Relaxed structures from a DFT study of F on O's site next to N on O's site in MgO (Fm-3m)

They can include metastable forms and reference structures, such as a clean host or a free molecule. Learned potentials proposed many of the starting structures, and made any amorphous part.

A periodic cell (FMg80NO78, charge +2, net moment 2 μB), relaxed in HSE06:
160
Lattice="4.2019 8.4039 -8.4039 8.4039 8.4039 4.2019 8.4039 -8.4039 4.2019" pbc="T T T"
O 8.4 4.202 -6.285
Mg 4.204 6.301 -6.304
O 6.308 6.303 -6.305
Mg 8.401 6.308 -6.286
Mg 6.303 8.391 -6.312
O 8.398 8.405 -6.301
O 8.408 2.103 -4.195
Mg 10.506 2.102 -4.202
Mg 4.202 4.203 -4.2
O 6.304 4.203 -4.198
Mg 8.401 4.202 -4.195
O 10.509 4.203 -4.199
O 4.201 6.297 -4.206
Mg 6.304 6.29 -4.199
O 8.407 6.302 -4.195
Mg 10.505 6.303 -4.203
O 6.3 8.387 -4.197
Mg 8.414 8.389 -4.2
O 10.501 8.403 -4.2
O 8.378 10.528 -4.197
Mg 10.518 10.492 -4.201
O 10.525 12.606 -4.202
Mg 12.597 12.606 -4.185
Mg 14.722 4.203 -2.224
Mg 6.316 0.04 -2.093
O 8.401 -0.001 -2.102
Mg 10.508 0.004 -2.1
O 12.612 0.008 -2.094
O 2.095 2.105 -2.108
Mg 4.201 2.118 -2.104
O 6.306 2.11 -2.096
Mg 8.406 2.107 -2.097
O 10.517 2.111 -2.089
Mg 12.607 2.091 -2.12
O 14.703 2.126 -2.076
O 4.201 4.202 -2.103
Mg 6.304 4.202 -2.1
O 8.413 4.203 -2.09
Mg 10.488 4.203 -2.125
O 12.635 4.203 -2.104
O 16.787 4.202 -2.079
O 6.306 6.295 -2.096
Mg 8.406 6.298 -2.097
O 10.515 6.295 -2.09
Mg 12.607 6.316 -2.121
O 14.704 6.28 -2.077
Mg 6.313 8.365 -2.092
O 8.398 8.408 -2.102
Mg 10.506 8.402 -2.1
O 12.61 8.399 -2.096
Mg 14.707 8.418 -2.11
O 16.803 8.402 -2.098
Mg 8.423 10.493 -2.101
O 10.504 10.504 -2.105
Mg 12.607 10.508 -2.102
O 14.71 10.506 -2.102
Mg 16.805 10.498 -2.083
Mg 10.524 12.607 -2.092
O 12.604 12.607 -2.098
Mg 14.69 12.606 -2.082
Mg 12.531 4.208 -0.116
Mg 6.298 -2.092 0.008
O 8.393 -2.108 -0.012
Mg 10.505 -2.104 -0.002
O 2.105 0.004 -0.002
Mg 4.2 0.023 0.011
O 6.296 -0.004 -0.007
Mg 8.402 0 0
O 10.511 0.005 0.002
Mg 12.598 -0.038 -0.011
Mg 14.711 1.992 -0.004
Mg 2.1 2.096 -0.018
O 4.195 2.109 0.006
Mg 6.301 2.106 0.002
O 8.407 2.104 0.007
Mg 10.495 2.094 0.005
O 12.634 2.146 0.025
Mg 4.213 4.202 -0.016
O 6.299 4.202 0.006
Mg 8.388 4.202 -0.001
O 10.524 4.203 0.035
F 14.725 4.205 -0.017
Mg 16.928 4.203 -0.013
Mg 6.301 6.299 0.002
O 8.407 6.301 0.007
Mg 10.495 6.312 0.004
O 12.635 6.269 0.017
O 16.784 6.281 0.004
Mg 18.923 6.317 0
Mg 14.714 6.416 -0.007
Mg 8.402 8.405 0
O 10.511 8.4 0.002
Mg 12.599 8.443 -0.013
O 14.705 8.424 0.004
Mg 16.819 8.421 0.002
O 18.908 8.406 0.002
Mg 10.505 10.509 -0.002
O 12.604 10.512 -0.004
Mg 14.708 10.519 0.003
Mg 6.3 -4.202 2.115
O 8.392 -4.201 2.09
Mg 10.505 -4.201 2.092
O 6.295 -2.104 2.096
Mg 8.398 -2.102 2.097
O 10.499 -2.104 2.094
Mg 12.605 -2.117 2.099
Mg 6.3 -0.001 2.101
O 8.402 -0.001 2.097
Mg 10.489 -0.022 2.1
O 12.609 -0.03 2.097
Mg 12.596 1.957 2.111
Mg 4.203 2.101 2.101
O 6.295 2.101 2.106
Mg 8.388 2.09 2.103
O 10.525 2.11 2.103
O 14.682 2.145 2.073
Mg 6.31 4.202 2.092
O 8.389 4.202 2.105
Mg 10.398 4.197 2.144
N 12.638 4.199 2.068
O 16.81 4.203 2.072
O 6.296 6.304 2.105
Mg 8.389 6.313 2.102
O 10.533 6.287 2.101
O 14.69 6.269 2.072
Mg 16.828 6.318 2.1
O 18.909 6.306 2.096
Mg 12.607 6.448 2.1
O 8.404 8.404 2.097
Mg 10.492 8.427 2.099
O 12.61 8.435 2.096
Mg 14.823 4.208 2.176
Mg 8.403 -8.401 4.199
O 8.406 -6.3 4.2
Mg 8.396 -4.201 4.179
O 10.504 -4.201 4.177
O 8.405 -2.103 4.2
Mg 10.503 -2.095 4.184
O 12.6 -2.108 4.208
Mg 8.402 -0.002 4.199
O 10.507 -0.004 4.201
Mg 12.603 -0.023 4.216
O 14.701 0.005 4.195
O 8.406 2.096 4.199
Mg 10.496 2.095 4.21
O 12.603 2.109 4.183
Mg 14.701 2.093 4.211
O 16.796 2.109 4.189
O 10.493 4.201 4.213
O 14.67 4.203 4.182
Mg 16.83 4.203 4.218
O 18.903 4.203 4.196
O 8.409 6.308 4.198
Mg 10.499 6.307 4.207
O 12.605 6.287 4.174
Mg 12.561 4.197 4.309
Mg 12.608 -2.1 6.302
Mg 14.706 0.002 6.303
O 14.7 2.104 6.298
Mg 16.802 2.102 6.299

A periodic cell (FMg80NO78, charge +1, net moment 1 μB), relaxed in HSE06:
160
Lattice="4.2019 8.4039 -8.4039 8.4039 8.4039 4.2019 8.4039 -8.4039 4.2019" pbc="T T T"
O 8.402 4.203 -6.288
Mg 4.202 6.301 -6.305
O 6.306 6.297 -6.308
Mg 8.404 6.311 -6.29
Mg 6.301 8.391 -6.315
O 8.405 2.102 -4.2
Mg 10.506 2.102 -4.205
O 2.106 4.202 -4.198
Mg 4.201 4.202 -4.199
O 6.304 4.202 -4.2
Mg 8.403 4.203 -4.197
O 10.501 4.203 -4.207
O 4.203 6.298 -4.203
Mg 6.302 6.296 -4.2
O 8.405 6.304 -4.198
Mg 10.506 6.304 -4.201
O 6.297 8.391 -4.201
Mg 8.407 8.398 -4.202
O 10.503 8.405 -4.2
Mg 12.605 8.404 -4.201
O 8.386 10.508 -4.201
Mg 10.504 10.506 -4.202
O 10.505 12.608 -4.202
Mg 12.593 12.606 -4.194
Mg 6.313 0.026 -2.089
O 8.404 0.003 -2.097
Mg 10.506 0.001 -2.102
O 12.606 -0.003 -2.102
O 2.098 2.102 -2.105
Mg 4.201 2.111 -2.101
O 6.306 2.106 -2.098
Mg 8.406 2.103 -2.099
O 10.506 2.102 -2.098
Mg 12.601 2.088 -2.122
O 14.7 2.08 -2.111
O 4.203 4.202 -2.1
Mg 6.303 4.202 -2.1
O 8.41 4.202 -2.097
Mg 10.494 4.201 -2.119
O 12.587 4.196 -2.134
Mg 14.719 4.182 -2.126
O 6.305 6.3 -2.099
Mg 8.405 6.302 -2.1
O 10.509 6.301 -2.095
Mg 12.61 6.304 -2.11
O 14.705 6.297 -2.082
Mg 16.808 6.3 -2.1
Mg 6.31 8.383 -2.099
O 8.399 8.408 -2.101
Mg 10.506 8.404 -2.102
O 12.61 8.401 -2.097
Mg 14.708 8.411 -2.104
Mg 8.412 10.504 -2.105
O 10.507 10.503 -2.103
Mg 12.606 10.506 -2.103
O 14.711 10.509 -2.106
Mg 16.807 10.498 -2.09
Mg 10.512 12.608 -2.097
O 12.61 12.606 -2.105
Mg 14.696 12.606 -2.089
Mg 12.581 4.181 -0.112
Mg 6.305 -2.09 0.008
O 8.401 -2.101 0.001
Mg 10.506 -2.104 0.002
O 2.104 -0.008 -0.01
Mg 4.201 0.014 0.009
O 6.299 0.003 0.003
Mg 8.404 0.001 0.003
O 10.504 -0.002 0.005
Mg 12.596 -0.025 -0.01
Mg 14.691 2.031 -0.024
Mg 2.1 2.097 -0.009
O 4.2 2.101 0
Mg 6.3 2.106 0.003
O 8.407 2.104 0.006
Mg 10.497 2.092 -0.002
O 12.593 2.098 0.018
Mg 4.206 4.202 -0.002
O 6.306 4.203 -0.003
Mg 8.392 4.202 -0.009
O 10.525 4.199 0.024
N 14.676 4.202 0.03
Mg 16.829 4.218 -0.011
Mg 6.301 6.3 0.001
O 8.408 6.301 0.003
Mg 10.503 6.304 -0.002
O 12.618 6.278 0.025
O 16.813 6.322 0.007
Mg 18.912 6.31 -0.001
Mg 14.725 6.374 0.019
Mg 8.404 8.405 -0.003
O 10.509 8.401 0.001
Mg 12.603 8.425 -0.009
O 14.706 8.417 0.006
Mg 16.818 8.416 0.001
O 18.912 8.408 -0.002
Mg 10.506 10.509 -0.002
O 12.607 10.509 -0.003
Mg 14.708 10.512 0.003
Mg 6.309 -4.201 2.111
O 8.399 -4.202 2.096
Mg 10.507 -4.203 2.102
O 6.299 -2.102 2.098
Mg 8.404 -2.1 2.102
O 10.503 -2.103 2.102
Mg 12.605 -2.111 2.103
O 4.2 -0.005 2.1
Mg 6.302 0.002 2.104
O 8.406 0.003 2.102
Mg 10.495 -0.015 2.103
O 12.606 -0.019 2.101
Mg 12.604 1.997 2.098
Mg 4.201 2.103 2.1
O 6.3 2.099 2.104
Mg 8.39 2.092 2.102
O 10.526 2.121 2.102
O 14.681 2.131 2.085
O 4.215 4.202 2.087
Mg 6.298 4.203 2.096
O 8.387 4.202 2.101
Mg 10.399 4.201 2.104
F 12.568 4.203 2.138
Mg 14.819 4.227 2.126
O 16.84 4.208 2.12
O 6.301 6.308 2.1
Mg 8.391 6.313 2.098
O 10.528 6.28 2.098
O 14.688 6.308 2.116
Mg 16.827 6.317 2.107
O 18.915 6.307 2.101
Mg 12.608 6.409 2.102
O 8.406 8.401 2.095
Mg 10.496 8.417 2.098
O 12.606 8.424 2.099
O 8.402 -6.307 4.193
Mg 8.402 -4.203 4.193
O 10.504 -4.204 4.199
O 8.405 -2.098 4.201
Mg 10.505 -2.105 4.201
O 12.603 -2.101 4.204
O 10.508 0.002 4.201
Mg 12.605 -0.013 4.21
O 14.703 0.006 4.195
O 8.408 2.104 4.199
Mg 10.503 2.1 4.203
O 12.606 2.124 4.177
Mg 14.707 2.101 4.202
O 16.801 2.104 4.196
O 10.523 4.202 4.182
O 14.681 4.206 4.181
Mg 16.826 4.204 4.214
O 8.408 6.3 4.195
Mg 10.503 6.303 4.2
O 12.605 6.282 4.18
Mg 8.403 8.403 4.197
Mg 12.601 4.203 4.306
O 12.603 0.005 6.3
Mg 14.706 0.002 6.3
O 14.702 2.105 6.295
Mg 16.806 2.101 6.299

A periodic cell (FMg80NO78), relaxed in HSE06:
160
Lattice="4.2019 8.4039 -8.4039 8.4039 8.4039 4.2019 8.4039 -8.4039 4.2019" pbc="T T T"
O 8.401 4.197 -6.299
Mg 4.199 6.301 -6.303
O 6.296 6.324 -6.322
Mg 6.302 8.404 -6.206
O 8.406 2.105 -4.204
Mg 10.491 2.11 -4.202
Mg 4.201 4.198 -4.2
O 6.303 4.211 -4.208
Mg 8.401 4.201 -4.201
O 10.506 4.199 -4.204
Mg 12.597 4.215 -4.203
O 4.203 6.307 -4.205
Mg 6.301 6.293 -4.192
O 8.398 6.307 -4.208
Mg 10.503 6.303 -4.203
O 12.603 6.306 -4.202
O 6.298 8.404 -4.188
Mg 8.41 8.404 -4.196
O 10.498 8.404 -4.208
Mg 12.607 8.404 -4.198
O 8.398 10.502 -4.208
Mg 10.503 10.505 -4.203
O 12.603 10.502 -4.202
O 10.506 12.609 -4.204
Mg 12.597 12.593 -4.203
O 8.403 0 -2.1
Mg 10.488 0 -2.093
O 12.619 0 -2.117
O 2.065 2.119 -2.081
Mg 4.2 2.056 -2.1
O 6.33 2.132 -2.097
Mg 8.397 2.101 -2.101
O 10.507 2.098 -2.105
Mg 12.603 2.104 -2.101
O 14.701 2.081 -2.12
O 4.198 4.203 -2.098
Mg 6.301 4.198 -2.101
O 8.409 4.209 -2.103
Mg 10.503 4.203 -2.102
O 12.606 4.193 -2.111
Mg 14.705 4.216 -2.093
O 16.805 4.207 -2.097
O 6.301 6.303 -2.1
Mg 8.404 6.303 -2.102
O 10.5 6.299 -2.111
Mg 12.604 6.307 -2.098
O 14.708 6.303 -2.104
Mg 16.805 6.306 -2.099
O 8.395 8.404 -2.11
Mg 10.507 8.404 -2.104
O 12.604 8.404 -2.104
Mg 14.704 8.404 -2.096
Mg 8.404 10.506 -2.102
O 10.5 10.509 -2.111
Mg 12.604 10.501 -2.098
O 14.708 10.505 -2.104
Mg 16.805 10.502 -2.099
Mg 10.503 12.605 -2.102
O 12.606 12.616 -2.111
Mg 14.705 12.592 -2.093
O 10.502 -4.198 -0.002
Mg 6.31 -2.107 -0.004
O 8.411 -2.105 0.004
Mg 10.503 -2.102 -0.001
Mg 4.315 0 -0.046
O 6.347 0 0.036
Mg 8.404 0 0
O 10.508 0 -0.002
Mg 12.594 0 0.011
O 4.18 2.119 0.035
Mg 6.31 2.107 -0.004
O 8.411 2.105 0.004
Mg 10.503 2.102 -0.001
O 12.607 2.097 -0.003
Mg 14.705 2.111 0.01
Mg 2.107 2.206 -0.008
Mg 4.211 4.211 0
O 6.304 4.206 0.005
Mg 8.403 4.203 -0.001
O 10.502 4.198 -0.002
Mg 12.604 4.206 0.001
O 14.707 4.193 -0.006
Mg 16.805 4.204 0.001
Mg 6.305 6.302 0.001
O 8.401 6.303 0
Mg 10.509 6.297 -0.009
O 12.601 6.272 -0.03
Mg 14.7 6.307 0.006
O 16.81 6.299 -0.002
Mg 18.895 6.295 0
Mg 8.4 8.404 -0.011
O 10.469 8.404 -0.046
Mg 12.615 8.404 0.042
O 14.732 8.404 -0.026
Mg 16.796 8.404 0.002
O 18.892 8.404 0
Mg 20.91 8.404 -0.002
Mg 10.509 10.511 -0.009
O 12.601 10.536 -0.03
Mg 14.7 10.501 0.006
F 2.039 0 0.059
Mg 10.549 8.404 1.986
Mg 6.302 -4.201 2.101
O 8.399 -4.197 2.106
Mg 10.505 -4.193 2.092
Mg 4.202 -2.103 2.098
O 6.301 -2.101 2.104
Mg 8.404 -2.098 2.101
O 10.507 -2.098 2.101
Mg 12.605 -2.103 2.104
O 4.175 0 2.076
Mg 6.313 0 2.106
O 8.412 0 2.109
Mg 10.503 0 2.104
O 12.606 0 2.103
Mg 14.705 0 2.106
Mg 4.202 2.103 2.098
O 6.301 2.101 2.104
Mg 8.404 2.099 2.101
O 10.507 2.098 2.101
Mg 12.605 2.104 2.104
O 14.705 2.102 2.102
Mg 6.302 4.201 2.101
O 8.399 4.198 2.105
Mg 10.505 4.194 2.092
O 12.602 4.201 2.104
Mg 14.705 4.207 2.101
O 16.813 4.196 2.099
O 6.307 6.307 2.105
Mg 8.406 6.302 2.099
O 10.469 6.285 2.121
Mg 12.604 6.348 2.101
O 14.734 6.272 2.105
Mg 16.801 6.304 2.101
O 18.911 6.307 2.097
O 8.427 8.404 2.125
N 12.583 8.404 2.122
Mg 14.663 8.404 2.092
O 8.42 -6.323 4.205
O 10.5 -4.178 4.205
Mg 10.504 -2.093 4.204
O 12.609 -2.098 4.203
O 10.507 0 4.203
Mg 12.605 0 4.204
O 14.712 0 4.205
Mg 10.504 2.094 4.204
O 12.61 2.098 4.203
Mg 14.709 2.103 4.203
O 16.805 2.101 4.202
O 10.5 4.179 4.205
Mg 12.615 4.193 4.202
O 14.708 4.198 4.207
Mg 16.807 4.202 4.201
Mg 10.511 6.199 4.194
O 8.42 6.324 4.205
O 12.584 6.285 4.237
O 12.612 0 6.297
Mg 14.698 0 6.294
O 14.711 2.097 6.307
Mg 16.809 2.103 6.301

A periodic cell (FMg80NO78, charge +2, net moment 2 μB), relaxed in DD-r2SCAN (33.3% exact exchange):
160
Lattice="4.1658 8.3316 -8.3316 8.3316 8.3316 4.1658 8.3316 -8.3316 4.1658" pbc="T T T"
O 6.253 6.248 -6.25
Mg 6.249 8.319 -6.257
O 8.327 4.165 -6.228
Mg 4.168 6.247 -6.249
Mg 8.329 6.255 -6.232
O 8.326 8.333 -6.246
O 8.336 2.084 -4.158
Mg 10.415 2.083 -4.166
Mg 4.165 4.166 -4.163
O 6.25 4.166 -4.161
Mg 8.329 4.166 -4.158
O 10.418 4.166 -4.162
O 4.165 6.243 -4.169
Mg 6.25 6.236 -4.162
O 8.335 6.248 -4.159
Mg 10.414 6.248 -4.166
O 6.245 8.315 -4.16
Mg 8.341 8.317 -4.164
O 10.411 8.331 -4.163
O 8.305 10.438 -4.161
Mg 10.427 10.402 -4.165
O 10.434 12.497 -4.165
Mg 12.488 12.497 -4.148
Mg 14.595 4.166 -2.203
Mg 6.262 0.039 -2.075
O 8.329 -0.002 -2.083
Mg 10.417 0.004 -2.082
O 12.503 0.007 -2.077
O 2.077 2.086 -2.09
Mg 4.165 2.1 -2.085
O 6.252 2.091 -2.077
Mg 8.334 2.088 -2.078
O 10.426 2.092 -2.071
Mg 12.498 2.072 -2.101
O 14.576 2.108 -2.057
O 4.165 4.166 -2.085
Mg 6.25 4.166 -2.082
O 8.34 4.166 -2.072
Mg 10.397 4.166 -2.105
O 12.526 4.167 -2.088
O 16.642 4.166 -2.06
O 6.252 6.241 -2.077
Mg 8.333 6.244 -2.079
O 10.425 6.24 -2.071
O 14.577 6.224 -2.059
Mg 12.498 6.263 -2.103
Mg 6.26 8.294 -2.074
O 8.326 8.335 -2.083
Mg 10.416 8.329 -2.082
O 12.502 8.326 -2.078
Mg 14.58 8.345 -2.091
O 16.658 8.329 -2.079
Mg 8.35 10.401 -2.082
O 10.414 10.413 -2.087
Mg 12.499 10.417 -2.083
O 14.584 10.415 -2.083
Mg 16.661 10.406 -2.065
Mg 10.434 12.498 -2.073
O 12.496 12.498 -2.08
Mg 14.563 12.497 -2.063
Mg 12.426 4.171 -0.124
Mg 6.243 -2.075 0.008
O 8.321 -2.09 -0.012
Mg 10.415 -2.086 -0.002
O 2.087 0.003 -0.002
Mg 4.164 0.022 0.012
O 6.242 -0.004 -0.007
Mg 8.33 0 0.001
O 10.421 0.005 0.003
Mg 12.49 -0.037 -0.011
Mg 14.584 1.977 -0.004
Mg 2.082 2.078 -0.017
O 4.159 2.09 0.006
Mg 6.246 2.087 0.003
O 8.334 2.085 0.007
Mg 10.405 2.076 0.006
O 12.525 2.128 0.026
Mg 4.176 4.166 -0.015
O 6.244 4.166 0.006
Mg 8.317 4.166 -0.002
O 10.435 4.166 0.037
F 14.596 4.168 -0.015
Mg 16.781 4.166 -0.013
Mg 6.247 6.244 0.003
O 8.335 6.247 0.008
O 12.527 6.213 0.018
O 16.639 6.226 0.004
Mg 10.405 6.256 0.004
Mg 18.76 6.261 0.001
Mg 14.587 6.357 -0.006
Mg 8.33 8.332 0.001
O 10.42 8.327 0.003
Mg 16.674 8.347 0.002
O 18.745 8.333 0.002
Mg 12.491 8.369 -0.013
O 14.578 8.35 0.005
Mg 10.415 10.418 -0.002
O 12.496 10.421 -0.004
Mg 14.582 10.427 0.004
Mg 6.247 -4.166 2.097
O 8.32 -4.166 2.073
Mg 10.415 -4.166 2.074
O 6.241 -2.086 2.078
Mg 8.326 -2.084 2.079
O 10.408 -2.086 2.076
Mg 12.497 -2.1 2.081
Mg 6.246 -0.002 2.083
O 8.329 -0.001 2.08
Mg 10.398 -0.023 2.083
O 12.5 -0.033 2.08
Mg 12.488 1.932 2.093
Mg 4.167 2.082 2.083
O 6.24 2.082 2.088
Mg 8.315 2.07 2.085
O 10.435 2.093 2.085
O 14.555 2.128 2.056
Mg 6.255 4.166 2.075
O 8.313 4.165 2.087
Mg 10.299 4.161 2.125
N 12.53 4.162 2.051
O 16.669 4.167 2.055
O 6.242 6.249 2.088
O 10.444 6.231 2.083
O 14.562 6.212 2.054
Mg 8.317 6.259 2.084
Mg 16.683 6.265 2.083
O 18.747 6.251 2.079
Mg 12.497 6.4 2.083
O 8.332 8.331 2.08
Mg 10.4 8.353 2.082
O 12.501 8.365 2.079
Mg 14.706 4.171 2.155
Mg 8.324 -4.166 4.144
O 10.414 -4.166 4.142
Mg 10.413 -2.078 4.149
O 12.495 2.092 4.146
O 14.543 4.166 4.145
O 12.496 6.232 4.138
Mg 8.331 -8.33 4.164
O 8.334 -6.247 4.165
O 8.333 -2.085 4.164
O 12.491 -2.09 4.172
Mg 8.329 -0.002 4.164
O 10.417 -0.005 4.165
Mg 12.495 -0.023 4.181
O 14.574 0.004 4.159
O 8.334 2.079 4.163
Mg 10.406 2.076 4.174
Mg 14.574 2.076 4.175
O 16.652 2.091 4.154
O 10.404 4.164 4.176
Mg 16.684 4.166 4.183
O 18.741 4.166 4.161
O 8.336 6.253 4.162
Mg 10.409 6.252 4.171
Mg 12.453 4.161 4.281
Mg 12.5 -2.082 6.248
Mg 14.579 0.002 6.249
O 14.574 2.086 6.245
Mg 16.658 2.084 6.245

A periodic cell (FMg80NO78, charge +1, net moment 1 μB), relaxed in DD-r2SCAN (33.3% exact exchange):
160
Lattice="4.1658 8.3316 -8.3316 8.3316 8.3316 4.1658 8.3316 -8.3316 4.1658" pbc="T T T"
O 6.251 6.243 -6.253
Mg 6.246 8.319 -6.259
O 8.329 4.166 -6.233
Mg 4.165 6.247 -6.25
Mg 8.33 6.256 -6.235
O 8.328 8.327 -6.249
Mg 8.329 10.417 -6.249
O 8.332 2.084 -4.163
Mg 10.414 2.083 -4.168
O 2.087 4.166 -4.162
Mg 4.165 4.165 -4.162
O 6.248 4.166 -4.163
Mg 8.329 4.166 -4.16
O 10.41 4.166 -4.17
O 4.165 6.244 -4.166
Mg 6.247 6.242 -4.163
O 8.331 6.249 -4.161
Mg 10.415 6.249 -4.164
O 6.241 8.32 -4.164
Mg 8.333 8.327 -4.165
O 10.412 8.333 -4.163
Mg 12.495 8.331 -4.163
O 8.311 10.421 -4.164
Mg 10.412 10.415 -4.165
O 10.415 12.5 -4.165
Mg 12.484 12.498 -4.157
Mg 6.257 0.025 -2.071
O 8.331 0.003 -2.078
Mg 10.414 0 -2.083
O 12.496 -0.003 -2.083
O 2.079 2.083 -2.087
Mg 4.164 2.092 -2.082
O 6.25 2.087 -2.079
Mg 8.332 2.084 -2.081
O 10.414 2.083 -2.08
Mg 12.491 2.069 -2.103
O 14.572 2.062 -2.093
Mg 14.592 4.146 -2.111
O 4.166 4.165 -2.081
Mg 6.248 4.166 -2.081
O 8.336 4.166 -2.078
Mg 10.403 4.164 -2.1
O 12.479 4.159 -2.113
O 6.25 6.246 -2.08
Mg 8.332 6.248 -2.081
O 10.418 6.246 -2.076
Mg 12.502 6.248 -2.089
O 14.578 6.242 -2.064
Mg 16.663 6.247 -2.081
Mg 6.254 8.313 -2.08
O 8.326 8.336 -2.083
Mg 10.414 8.331 -2.083
O 12.5 8.327 -2.078
Mg 14.58 8.337 -2.084
Mg 8.338 10.415 -2.087
O 10.415 10.413 -2.085
Mg 12.497 10.415 -2.083
O 14.583 10.418 -2.086
Mg 16.662 10.408 -2.072
Mg 10.422 12.499 -2.077
O 12.501 12.497 -2.086
Mg 14.569 12.497 -2.07
Mg 12.465 4.14 -0.107
Mg 6.25 -2.072 0.01
O 8.328 -2.083 0.002
Mg 10.415 -2.087 0.003
O 2.085 -0.009 -0.009
Mg 4.164 0.013 0.009
O 6.244 0.003 0.004
Mg 8.33 0 0.004
O 10.412 -0.002 0.006
Mg 12.486 -0.025 -0.009
Mg 14.559 2.015 -0.023
Mg 2.081 2.078 -0.008
O 4.163 2.083 0
Mg 6.245 2.087 0.004
O 8.333 2.085 0.007
Mg 10.404 2.072 -0.001
O 12.48 2.078 0.019
Mg 4.169 4.165 -0.002
O 6.25 4.166 -0.002
Mg 8.319 4.165 -0.008
O 10.432 4.162 0.025
N 14.549 4.166 0.031
Mg 16.69 4.186 -0.011
Mg 6.246 6.246 0.001
O 8.335 6.247 0.003
Mg 10.412 6.25 -0.001
O 12.51 6.219 0.026
Mg 14.603 6.316 0.02
O 16.671 6.269 0.007
Mg 18.75 6.256 0
Mg 8.331 8.333 -0.002
O 10.419 8.327 0.002
O 14.579 8.343 0.007
Mg 16.673 8.343 0.002
O 18.749 8.336 -0.001
Mg 12.495 8.35 -0.007
Mg 10.414 10.417 -0.001
O 12.498 10.417 -0.002
Mg 14.58 10.421 0.003
Mg 6.254 -4.165 2.094
O 8.326 -4.166 2.079
Mg 10.416 -4.167 2.085
O 6.244 -2.084 2.082
Mg 8.331 -2.082 2.086
O 10.412 -2.086 2.085
Mg 12.496 -2.093 2.085
Mg 6.246 0.002 2.087
O 8.332 0.003 2.085
Mg 10.404 -0.015 2.086
O 12.496 -0.019 2.084
Mg 12.494 1.982 2.081
O 6.244 2.081 2.087
Mg 8.317 2.074 2.086
O 10.434 2.103 2.085
O 14.553 2.113 2.069
O 4.178 4.166 2.07
Mg 6.243 4.167 2.079
O 8.314 4.166 2.084
Mg 10.31 4.164 2.087
F 12.46 4.166 2.119
Mg 14.686 4.191 2.114
O 16.692 4.172 2.101
O 10.438 6.225 2.08
O 6.247 6.254 2.082
Mg 8.318 6.258 2.081
Mg 12.499 6.35 2.084
O 14.561 6.254 2.1
Mg 16.682 6.262 2.09
O 18.751 6.253 2.084
O 8.333 8.329 2.078
Mg 10.406 8.343 2.081
O 12.496 8.35 2.082
O 12.496 2.105 4.142
O 10.432 4.165 4.146
O 14.554 4.17 4.148
O 12.496 6.227 4.145
O 8.329 -6.253 4.158
Mg 8.329 -4.167 4.157
O 10.413 -4.169 4.162
O 8.332 -2.081 4.166
Mg 10.414 -2.087 4.166
O 12.494 -2.083 4.169
O 10.416 0.002 4.166
Mg 12.496 -0.013 4.174
O 14.576 0.005 4.16
O 8.334 2.085 4.164
Mg 10.411 2.081 4.168
Mg 14.58 2.082 4.166
O 16.656 2.086 4.16
Mg 16.68 4.168 4.179
O 8.336 6.246 4.16
Mg 10.412 6.249 4.165
Mg 8.33 8.33 4.162
Mg 12.491 4.167 4.268
O 12.494 0.005 6.246
Mg 14.579 0.002 6.247
O 14.574 2.087 6.242
Mg 16.66 2.082 6.246
